Relaxed point defects in ZrNbRhFe3 (R3m)

Each is one defect in a periodic cell, named by the atoms that it adds and removes. Nearby atoms may have rearranged, and its site needn't be the most stable one. Unless it was free, the lattice is the bulk crystal's, which may come from another functional.

One Zr vacancy (Fe24Nb8Rh8Zr7, net moment 0.1 μB), relaxed in r2SCAN:
47
Lattice="4.9329 -8.544 0 -9.8658 0 0 4.9329 -2.848 -8.4013" pbc="T T T"
Zr 4.933 -8.546 -7.96
Zr 0 -8.308 -7.995
Zr -2.261 -4.392 -7.995
Zr 2.261 -4.392 -7.995
Fe 1.225 -10.687 -6.357
Fe 8.641 -10.687 -6.357
Fe 4.933 -4.263 -6.357
Fe 3.681 -10.682 -6.342
Fe 6.185 -10.682 -6.342
Fe 2.457 -8.562 -6.342
Fe 7.409 -8.562 -6.342
Fe -1.244 -6.416 -6.27
Fe 1.244 -6.416 -6.27
Fe 3.709 -6.393 -6.342
Fe 6.157 -6.393 -6.342
Fe 0 -4.261 -6.27
Nb 0 -8.627 -4.793
Nb 4.933 -8.546 -4.807
Nb -2.537 -4.233 -4.793
Nb 2.537 -4.233 -4.793
Rh 2.465 -9.97 -4.247
Rh 7.401 -9.97 -4.247
Rh 0 -5.698 -4.222
Rh 4.933 -5.696 -4.247
Zr -2.462 -7.119 -3.709
Zr 2.463 -7.119 -3.709
Zr 0 -2.854 -3.709
Nb -4.933 -2.85 -3.584
Fe -1.21 -9.259 -2.162
Fe 1.21 -9.259 -2.162
Fe -3.689 -4.964 -2.162
Fe 3.69 -4.964 -2.162
Fe -2.48 -2.869 -2.162
Fe 2.48 -2.869 -2.162
Fe 3.687 -9.265 -2.137
Fe 6.179 -9.265 -2.137
Fe 0 -7.126 -2.14
Fe 4.933 -7.107 -2.137
Fe -1.237 -4.983 -2.14
Fe 1.237 -4.983 -2.14
Nb -2.548 -7.169 -0.553
Nb 2.548 -7.169 -0.553
Nb 0 -2.755 -0.553
Rh 0 -8.499 -0.037
Rh 4.933 -8.546 -0.033
Rh -2.426 -4.297 -0.037
Rh 2.426 -4.297 -0.037

One Nb vacancy (Fe24Nb7Rh8Zr8, net moment 0.1 μB), relaxed in r2SCAN:
47
Lattice="4.9329 -8.544 0 -9.8658 0 0 4.9329 -2.848 -8.4013" pbc="T T T"
Rh -4.933 -2.848 -8.385
Zr 0 -8.309 -7.958
Zr -2.263 -4.39 -7.958
Zr 2.263 -4.39 -7.958
Zr 4.933 -8.544 -7.926
Fe 1.232 -10.681 -6.315
Fe 3.685 -10.679 -6.304
Fe 6.181 -10.679 -6.304
Fe 8.634 -10.681 -6.315
Fe 2.46 -8.558 -6.304
Fe 7.406 -8.558 -6.304
Fe 3.708 -6.396 -6.304
Fe 6.158 -6.396 -6.304
Fe 4.933 -4.27 -6.315
Fe -1.245 -6.415 -6.247
Fe 1.245 -6.415 -6.247
Fe 0 -4.258 -6.247
Nb 0 -8.558 -4.768
Nb 4.933 -8.544 -4.777
Nb -2.478 -4.265 -4.768
Nb 2.478 -4.265 -4.768
Rh -4.933 -5.693 -4.202
Rh 0 -5.696 -4.196
Rh -7.397 -1.425 -4.202
Rh -2.469 -1.425 -4.202
Zr -2.473 -7.124 -3.67
Zr 2.473 -7.124 -3.67
Zr 0 -2.841 -3.67
Zr -4.933 -2.848 -3.519
Fe -1.226 -9.223 -2.114
Fe 1.226 -9.223 -2.114
Fe -4.933 -7.116 -2.096
Fe 0 -7.11 -2.107
Fe -3.668 -4.994 -2.114
Fe -1.224 -4.989 -2.107
Fe 1.224 -4.989 -2.107
Fe 3.668 -4.994 -2.114
Fe -2.442 -2.871 -2.114
Fe 2.442 -2.871 -2.114
Fe -8.629 -0.714 -2.096
Fe -1.237 -0.714 -2.096
Nb -2.549 -7.168 -0.508
Nb 2.549 -7.168 -0.508
Nb 0 -2.752 -0.508
Rh 0 -8.492 -0.001
Rh -2.422 -4.298 -0.001
Rh 2.422 -4.298 -0.001

One Fe vacancy (Fe23Nb8Rh8Zr8, net moment 2.5 μB), relaxed in r2SCAN:
47
Lattice="4.9329 -8.544 0 -9.8658 0 0 4.9329 -2.848 -8.4013" pbc="T T T"
Zr 0.005 -8.547 -7.894
Zr 4.938 -8.54 -7.884
Zr -2.468 -4.279 -7.884
Zr 2.456 -4.266 -7.831
Fe 1.24 -10.678 -6.3
Fe 3.698 -10.679 -6.305
Fe 6.165 -10.674 -6.286
Fe 8.627 -10.677 -6.3
Fe 2.468 -8.551 -6.3
Fe 7.394 -8.548 -6.302
Fe -1.233 -6.402 -6.302
Fe 1.228 -6.405 -6.3
Fe 3.698 -6.407 -6.297
Fe 6.159 -6.404 -6.299
Fe -0.006 -4.274 -6.286
Fe 4.931 -4.271 -6.297
Nb -0.024 -8.53 -4.799
Nb 4.942 -8.521 -4.743
Nb -2.482 -4.291 -4.743
Nb 2.463 -4.27 -4.705
Rh 2.442 -9.954 -4.169
Rh -0.005 -5.695 -4.19
Rh 4.928 -5.693 -4.194
Rh -7.402 -1.42 -4.19
Zr 2.452 -7.152 -3.686
Zr -2.448 -7.13 -3.667
Zr -4.912 -2.819 -3.686
Zr -0.029 -2.832 -3.666
Fe 3.638 -9.233 -2.075
Fe 0.062 -7.173 -2.093
Fe 4.925 -7.137 -2.108
Fe -3.689 -4.969 -2.108
Fe -1.235 -4.982 -2.1
Fe 1.231 -4.992 -2.101
Fe 3.696 -4.982 -2.1
Fe -7.394 -2.842 -2.101
Fe -2.517 -2.806 -2.075
Fe -6.089 -0.739 -2.093
Fe 1.23 -0.711 -2.1
Nb -2.453 -7.128 -0.546
Nb 2.467 -7.113 -0.521
Nb -4.939 -2.852 -0.521
Nb -0.022 -2.835 -0.535
Rh -2.457 -4.279 -0.004
Rh 2.459 -4.268 -0.005
Rh -9.855 -0.005 -0.004
Rh -4.881 -0.03 -0.029

One Rh vacancy (Fe24Nb8Rh7Zr8, net moment 0.5 μB), relaxed in r2SCAN:
47
Lattice="4.9329 -8.544 0 -9.8658 0 0 4.9329 -2.848 -8.4013" pbc="T T T"
Rh -2.456 -7.114 -8.396
Rh 2.456 -7.114 -8.396
Rh 0 -2.86 -8.396
Zr 0 -8.598 -7.878
Zr 4.933 -8.544 -7.862
Zr -2.514 -4.245 -7.878
Zr 2.514 -4.245 -7.878
Fe 1.221 -10.687 -6.367
Fe 8.645 -10.687 -6.367
Fe 4.933 -4.258 -6.367
Fe 2.466 -8.551 -6.294
Fe 7.4 -8.551 -6.294
Fe -1.234 -6.408 -6.303
Fe 1.234 -6.408 -6.303
Fe 3.706 -6.404 -6.294
Fe 6.16 -6.404 -6.294
Fe 0 -4.271 -6.303
Fe -1.24 -2.133 -6.294
Fe 1.24 -2.133 -6.294
Nb 0 -8.552 -4.748
Nb 4.933 -8.544 -4.708
Nb -2.474 -4.268 -4.748
Nb 2.474 -4.268 -4.748
Rh 2.473 -9.964 -4.195
Rh 7.392 -9.964 -4.195
Rh 0 -5.696 -4.194
Rh 4.933 -5.704 -4.195
Zr -2.473 -7.124 -3.679
Zr 2.473 -7.124 -3.679
Zr -4.933 -2.848 -3.693
Zr 0 -2.84 -3.679
Fe 0 -7.133 -2.095
Fe -6.159 -4.982 -2.1
Fe -3.707 -4.982 -2.1
Fe -1.245 -4.977 -2.095
Fe 1.245 -4.977 -2.095
Fe -7.394 -2.843 -2.1
Fe -2.472 -2.843 -2.1
Fe -6.168 -0.719 -2.1
Fe -3.698 -0.719 -2.1
Fe -4.933 -7.141 -1.997
Fe -8.651 -0.701 -1.997
Fe -1.215 -0.701 -1.997
Nb -2.447 -7.109 -0.561
Nb 2.447 -7.109 -0.561
Nb 0 -2.871 -0.561
Nb -4.933 -2.848 -0.508
